Relaxed surfaces of NiIrAs2Se2 (P21)

Miller indices refer to the conventional cell with roughly a = 5.9 Å, b = 5.9 Å, c = 5.9 Å, beta = 90.0°. A slab's termination, or an adsorbate's site, needn't be the most stable one. Unless it was free, the lattice is the bulk crystal's, which may come from another functional.

A (001) slab (8 As, 4 Ir, 4 Ni and 8 Se atoms), relaxed in RPBE:
24
Lattice="5.9814 0 0 0 6.0169 0 0 0 24.8046" pbc="T T F"
Se 2.241 2.249 7.164
As 0.808 5.115 7.238
Ir 2.931 6.012 8.017
Ni 0.077 3.011 8.052
Se 5.312 0.73 8.424
As 3.75 3.706 8.537
As 2.294 0.758 10.196
Se 0.772 3.802 10.213
Ir 3.087 3.011 10.873
Ni 0.087 0.06 10.95
As 5.353 2.297 11.597
Se 3.787 5.35 11.59
Se 2.33 2.341 13.214
As 0.764 5.305 13.208
Ir 3.03 0.003 13.932
Ni 0.049 3.069 13.854
Se 5.346 0.793 14.592
As 3.823 3.766 14.608
As 2.368 0.698 16.268
Se 0.805 3.738 16.381
Ni 0.059 0.003 16.753
Ir 3.186 3.003 16.787
As 5.31 2.107 17.566
Se 3.877 5.258 17.64

A (001) slab with H added as an adsorbate (16 As, 1 H, 8 Ir, 8 Ni and 16 Se atoms), relaxed in RPBE with the first 24 atoms held:
49
Lattice="5.9814 6.0169 0 -5.9814 6.0169 0 0 0 24.8046" pbc="T T F"
Se -3.741 8.266 5.914
Se 2.241 8.266 5.914
As 0.808 5.115 5.988
As 0.808 11.132 5.988
Ni 0.077 3.011 6.802
Ir -3.05 6.012 6.767
Ir 2.931 6.012 6.767
Ni 0.077 9.028 6.802
Se -0.669 0.73 7.174
Se -0.669 6.747 7.174
As -2.232 3.706 7.287
As -2.232 9.723 7.287
As -3.687 6.775 8.946
As 2.294 6.775 8.946
Se 0.772 3.802 8.963
Se 0.772 9.818 8.963
Ir -2.894 3.011 9.623
Ir -2.894 9.028 9.623
Ni -5.895 6.077 9.7
Ni 0.087 6.077 9.7
As -0.628 2.297 10.347
Se -2.194 5.35 10.34
Se 3.787 5.35 10.34
As -0.628 8.314 10.347
As -5.206 5.301 11.953
As 0.771 5.299 11.96
Se -3.628 8.355 11.967
Se 2.326 8.352 11.966
Ni 0.064 3.059 12.628
Ni 0.046 9.086 12.595
Ir -2.946 6.014 12.692
Ir 3.041 5.994 12.669
Se -0.629 0.773 13.344
As -2.167 3.753 13.363
Se -0.633 6.81 13.351
As -2.169 9.773 13.381
As -3.615 6.676 15.04
As 2.374 6.656 15.005
Se 0.791 3.685 15.109
Se 0.784 9.714 15.111
Ir -2.817 2.954 15.524
Ni -5.943 5.978 15.504
Ni 0.044 5.974 15.488
Ir -2.812 8.944 15.671
As -0.695 2.067 16.31
As -0.666 8.07 16.334
Se -2.122 5.193 16.385
Se 3.848 5.249 16.45
H -3.378 8.575 17.142

A (001) slab with H added as an adsorbate (16 As, 1 H, 8 Ir, 8 Ni and 16 Se atoms), relaxed in RPBE with the first 24 atoms held:
49
Lattice="5.9814 6.0169 0 -5.9814 6.0169 0 0 0 24.8046" pbc="T T F"
Se -3.741 8.266 5.914
Se 2.241 8.266 5.914
As 0.808 5.115 5.988
As 0.808 11.132 5.988
Ni 0.077 3.011 6.802
Ir -3.05 6.012 6.767
Ir 2.931 6.012 6.767
Ni 0.077 9.028 6.802
Se -0.669 0.73 7.174
Se -0.669 6.747 7.174
As -2.232 3.706 7.287
As -2.232 9.723 7.287
As -3.687 6.775 8.946
As 2.294 6.775 8.946
Se 0.772 3.802 8.963
Se 0.772 9.818 8.963
Ir -2.894 3.011 9.623
Ir -2.894 9.028 9.623
Ni -5.895 6.077 9.7
Ni 0.087 6.077 9.7
As -0.628 2.297 10.347
Se -2.194 5.35 10.34
Se 3.787 5.35 10.34
As -0.628 8.314 10.347
As -5.205 5.312 11.936
As 0.764 5.303 11.957
Se -3.645 8.36 11.973
Se 2.333 8.359 11.966
Ni 0.04 3.05 12.6
Ni 0.057 9.092 12.593
Ir -2.943 6.025 12.69
Ir 3.035 6.023 12.677
Se -0.627 0.787 13.301
Se -0.622 6.805 13.344
As -2.156 3.774 13.359
As -2.143 9.791 13.355
As -3.569 6.731 15.042
As 2.398 6.734 15.03
Se 0.834 9.774 15.106
Se 0.882 3.793 15.156
Ni 0.095 6.041 15.527
Ir -2.8 3.033 15.559
Ni -5.847 6.005 15.56
Ir -2.741 9.038 15.554
As -0.604 2.131 16.224
Se -2.071 5.274 16.418
Se 3.936 5.274 16.411
As -0.617 8.148 16.352
H -0.293 2.497 17.692

A (001) slab with S added as an adsorbate (16 As, 8 Ir, 8 Ni, 1 S and 16 Se atoms), relaxed in RPBE with the first 24 atoms held:
49
Lattice="5.9814 6.0169 0 -5.9814 6.0169 0 0 0 24.8046" pbc="T T F"
Se -3.741 8.266 5.914
Se 2.241 8.266 5.914
As 0.808 5.115 5.988
As 0.808 11.132 5.988
Ni 0.077 3.011 6.802
Ir -3.05 6.012 6.767
Ir 2.931 6.012 6.767
Ni 0.077 9.028 6.802
Se -0.669 0.73 7.174
Se -0.669 6.747 7.174
As -2.232 3.706 7.287
As -2.232 9.723 7.287
As -3.687 6.775 8.946
As 2.294 6.775 8.946
Se 0.772 3.802 8.963
Se 0.772 9.818 8.963
Ir -2.894 3.011 9.623
Ir -2.894 9.028 9.623
Ni -5.895 6.077 9.7
Ni 0.087 6.077 9.7
As -0.628 2.297 10.347
Se -2.194 5.35 10.34
Se 3.787 5.35 10.34
As -0.628 8.314 10.347
As -5.201 5.281 11.939
As 0.765 5.303 11.938
Se -3.649 8.35 11.962
Se 2.328 8.351 11.972
Ni 0.051 9.077 12.586
Ni 0.052 3.059 12.655
Ir -2.945 6.01 12.673
Ir 3.023 6.014 12.699
Se -0.629 6.799 13.327
As -2.147 9.778 13.343
Se -0.613 0.733 13.36
As -2.178 3.765 13.372
Se 0.857 3.804 15.046
As -3.558 6.728 14.986
As 2.33 6.718 15.033
Se 0.788 9.765 15.147
Ni 0.039 6.027 15.518
Ir -2.781 9.033 15.53
Ir -2.877 3.039 15.592
Ni -5.878 6.096 15.59
As -0.679 2.202 16.149
Se -2.135 5.29 16.435
Se 3.826 5.252 16.401
As -0.665 8.129 16.376
S 0.35 1.137 17.715

A (001) slab with S added as an adsorbate (16 As, 8 Ir, 8 Ni, 1 S and 16 Se atoms), relaxed in RPBE with the first 24 atoms held:
49
Lattice="5.9814 6.0169 0 -5.9814 6.0169 0 0 0 24.8046" pbc="T T F"
Se -3.741 8.266 5.914
Se 2.241 8.266 5.914
As 0.808 5.115 5.988
As 0.808 11.132 5.988
Ni 0.077 3.011 6.802
Ir -3.05 6.012 6.767
Ir 2.931 6.012 6.767
Ni 0.077 9.028 6.802
Se -0.669 0.73 7.174
Se -0.669 6.747 7.174
As -2.232 3.706 7.287
As -2.232 9.723 7.287
As -3.687 6.775 8.946
As 2.294 6.775 8.946
Se 0.772 3.802 8.963
Se 0.772 9.818 8.963
Ir -2.894 3.011 9.623
Ir -2.894 9.028 9.623
Ni -5.895 6.077 9.7
Ni 0.087 6.077 9.7
As -0.628 2.297 10.347
Se -2.194 5.35 10.34
Se 3.787 5.35 10.34
As -0.628 8.314 10.347
As -5.205 5.299 11.978
As 0.778 5.316 11.953
Se -3.645 8.362 11.958
Se 2.326 8.37 11.978
Ni 0.062 3.076 12.611
Ni 0.02 9.072 12.599
Ir -2.94 6.028 12.684
Ir 3.044 6.024 12.675
Se -0.62 6.819 13.333
Se -0.618 0.796 13.35
As -2.153 3.782 13.368
As -2.191 9.785 13.381
As -3.56 6.733 15.03
As 2.401 6.712 15.012
Se 0.845 3.739 15.178
Se 0.87 9.852 15.305
Ir -2.793 3.024 15.543
Ni 0.11 5.959 15.533
Ni -5.891 6.065 15.519
Ir -2.767 9.04 15.605
As -0.684 2.122 16.317
As -0.667 8.048 16.312
Se -2.059 5.236 16.42
Se 3.888 5.326 16.415
S -2.056 8.414 17.968
